Relaxed structures: I4/mmm La2BiO2(103) on P63/mmc Pr(0001)

4 cells of La2BiO2(103) on 13 of Pr(0001), with [31-1] along [5-4-10]; the film is strained by +3.3% and +0.0% in the plane and −1.7% along its normal. The learned potential PET-MAD placed the film on the substrate, for up to three pairs of terminations. DFT then relaxed up to 6 Å on each side of the interface, with the rest of the substrate held and the rest of the film rigid, and the same atoms of each slab alone.

The interface (16 Bi, 32 La, 32 O and 52 Pr atoms), relaxed in r2SCAN+rVV10:
132
Lattice="-1.8636 9.6834 0 -14.9086 -6.4556 0 0 0 35.84" pbc="T T F"
Pr -14.904 -4.31 7.089
Pr -11.176 -4.309 7.089
Pr -13.04 -1.082 7.089
Pr -9.313 -1.082 7.089
Pr -5.586 -1.082 7.089
Pr -14.904 2.146 7.089
Pr -11.176 2.146 7.089
Pr -7.449 2.146 7.089
Pr -3.722 2.146 7.089
Pr -9.313 5.374 7.089
Pr -5.586 5.374 7.089
Pr -1.859 5.374 7.089
Pr -3.722 8.602 7.089
Pr -13.036 -3.237 9.875
Pr -9.308 -3.237 9.875
Pr -14.899 -0.009 9.875
Pr -11.172 -0.009 9.875
Pr -7.445 -0.009 9.875
Pr -3.718 -0.009 9.875
Pr -16.763 3.219 9.875
Pr -13.036 3.219 9.875
Pr -9.308 3.219 9.875
Pr -5.581 3.219 9.875
Pr -1.854 3.219 9.875
Pr -7.445 6.447 9.875
Pr -3.718 6.447 9.875
Pr -5.677 0.941 12.799
Pr -11.119 4.221 12.792
Pr -3.639 4.24 12.835
Pr -13.001 -5.395 12.877
Pr -14.941 -2.315 12.889
Pr -7.495 -2.334 12.891
Pr -13.247 0.909 12.864
Pr -9.447 1.047 12.893
Pr -7.22 4.324 12.947
Pr -2.113 7.611 12.893
Pr -11.064 -2.173 13
Pr -1.921 0.955 12.978
Pr -5.669 7.464 12.963
Pr -15.616 -0.169 15.558
Pr -12.837 2.955 15.611
Pr -8.969 3.353 15.615
Pr -4.821 5.253 15.754
Pr -11.614 -0.009 15.926
Pr -8.456 -0.274 15.951
Pr -7.758 6.993 16.03
Pr -9.369 -3.754 16.106
Pr -12.9 -3.075 16.087
Pr -5.357 1.438 16.08
Pr -1.854 2.836 16.087
Pr -16.11 3.401 16.127
Pr -4.268 8.559 16.126
O -12.888 -1.492 17.963
O -9.277 -0.082 18.208
O -5.457 1.455 18.365
O -1.795 3.116 18.38
Bi -13.527 4.451 18.461
Bi -9.442 5.607 18.732
Bi -5.76 7.102 18.679
La -13.926 0.541 18.976
La -10.143 2.078 18.997
Bi -2.211 8.93 18.968
La -10.797 -1.645 19.149
La -6.419 3.629 19.081
La -2.742 5.281 19.072
La -14.536 -3.252 19.285
La -7.04 -0.088 19.27
La -3.286 1.521 19.364
O -11.707 0.499 19.74
O -15.374 -1.128 19.765
O -7.946 1.99 19.838
O -4.209 3.621 19.896
O -14.124 1.053 21.25
O -10.417 2.625 21.262
O -6.667 4.168 21.338
O -2.922 5.808 21.338
La -15.073 3.183 21.871
La -11.317 4.789 21.866
La -7.578 6.342 21.87
La -3.864 7.963 21.882
Bi -12.502 -2.641 22.041
Bi -8.874 -1.153 22.02
La -15.613 -0.593 22.142
Bi -5.152 0.419 22.058
La -11.922 1.013 22.115
Bi -1.341 2.176 22.098
La -8.205 2.577 22.171
La -4.445 4.186 22.208
O -12.836 3.169 22.66
O -9.11 4.737 22.691
O -5.373 6.331 22.701
O -1.633 7.982 22.701
O -15.254 3.664 24.218
O -11.526 5.278 24.218
O -7.799 6.892 24.218
O -4.072 8.505 24.218
La -14.27 -3.962 24.873
La -10.543 -2.349 24.873
La -6.815 -0.735 24.873
La -3.088 0.879 24.873
La -13.012 3.59 25.005
La -9.285 5.204 25.005
La -5.558 6.818 25.005
La -1.831 8.432 25.005
Bi -13.718 -0.015 25.273
Bi -9.991 1.599 25.273
Bi -6.263 3.213 25.273
Bi -2.536 4.827 25.273
O -12.052 -3.972 25.729
O -8.325 -2.358 25.729
O -4.598 -0.744 25.729
O -0.871 0.87 25.729
O -14.381 -3.696 27.313
O -10.654 -2.082 27.313
O -6.927 -0.468 27.313
O -3.2 1.146 27.313
Bi -14.556 2.013 27.815
Bi -10.829 3.627 27.815
Bi -7.102 5.241 27.815
Bi -3.375 6.855 27.815
La -12.164 -3.701 27.983
La -8.437 -2.087 27.983
La -4.71 -0.473 27.983
La -0.983 1.141 27.983
La -15.264 -1.634 28.146
La -11.537 -0.02 28.146
La -7.81 1.593 28.146
La -4.083 3.207 28.146
O -13.025 -1.693 28.794
O -9.298 -0.079 28.794
O -5.571 1.535 28.794
O -1.844 3.149 28.794

The strained slab of I4/mmm La2BiO2(103) alone (16 Bi, 32 La and 32 O atoms), relaxed in r2SCAN+rVV10:
80
Lattice="-1.8636 9.6834 0 -14.9086 -6.4556 0 0 0 24" pbc="T T F"
O -12.981 -1.588 6.757
O -9.206 -0.014 6.783
O -5.521 1.638 6.763
O -1.753 3.203 6.787
Bi -12.848 4.343 7.181
Bi -9.916 5.596 7.186
Bi -5.383 7.57 7.181
Bi -2.447 8.817 7.188
La -13.855 0.468 7.42
La -6.393 3.696 7.421
La -14.472 -3.197 7.495
La -10.74 -1.622 7.48
La -7.021 0.037 7.498
La -3.282 1.599 7.495
La -10.13 2.071 7.459
La -2.671 5.292 7.463
O -15.353 -1.137 8.198
O -11.669 0.472 8.192
O -7.899 2.095 8.195
O -4.21 3.693 8.201
O -14.08 0.989 9.674
O -10.324 2.54 9.748
O -6.625 4.219 9.673
O -2.87 5.765 9.751
La -14.995 3.127 10.333
La -11.262 4.72 10.328
La -7.54 6.356 10.334
La -3.805 7.945 10.327
Bi -12.531 -2.706 10.49
Bi -8.825 -1.094 10.496
Bi -5.099 0.519 10.498
La -11.866 0.96 10.547
Bi -1.308 2.162 10.496
La -15.575 -0.643 10.557
La -8.121 2.587 10.555
La -4.411 4.184 10.552
O -12.785 3.07 11.166
O -9.012 4.706 11.166
O -5.33 6.296 11.166
O -1.56 7.934 11.167
O -15.193 3.616 12.68
O -11.466 5.229 12.68
O -7.738 6.843 12.68
O -4.011 8.457 12.68
La -14.209 -4.011 13.335
La -10.482 -2.397 13.335
La -6.755 -0.783 13.335
La -3.027 0.831 13.335
La -12.951 3.542 13.466
La -9.224 5.156 13.466
La -5.497 6.77 13.466
La -1.77 8.384 13.466
Bi -13.657 -0.063 13.735
Bi -9.93 1.551 13.735
Bi -6.202 3.165 13.735
Bi -2.475 4.779 13.735
O -11.992 -4.02 14.19
O -8.264 -2.406 14.19
O -4.537 -0.793 14.19
O -0.81 0.821 14.19
O -14.32 -3.744 15.775
O -10.593 -2.13 15.775
O -6.866 -0.516 15.775
O -3.139 1.098 15.775
Bi -14.495 1.965 16.276
Bi -10.768 3.579 16.276
Bi -7.041 5.193 16.276
Bi -3.314 6.807 16.276
La -12.104 -3.749 16.444
La -8.376 -2.135 16.444
La -4.649 -0.521 16.444
La -0.922 1.093 16.444
La -15.204 -1.683 16.607
La -11.476 -0.069 16.607
La -7.749 1.545 16.607
La -4.022 3.159 16.607
O -12.965 -1.741 17.256
O -9.238 -0.127 17.256
O -5.51 1.487 17.256
O -1.783 3.101 17.256
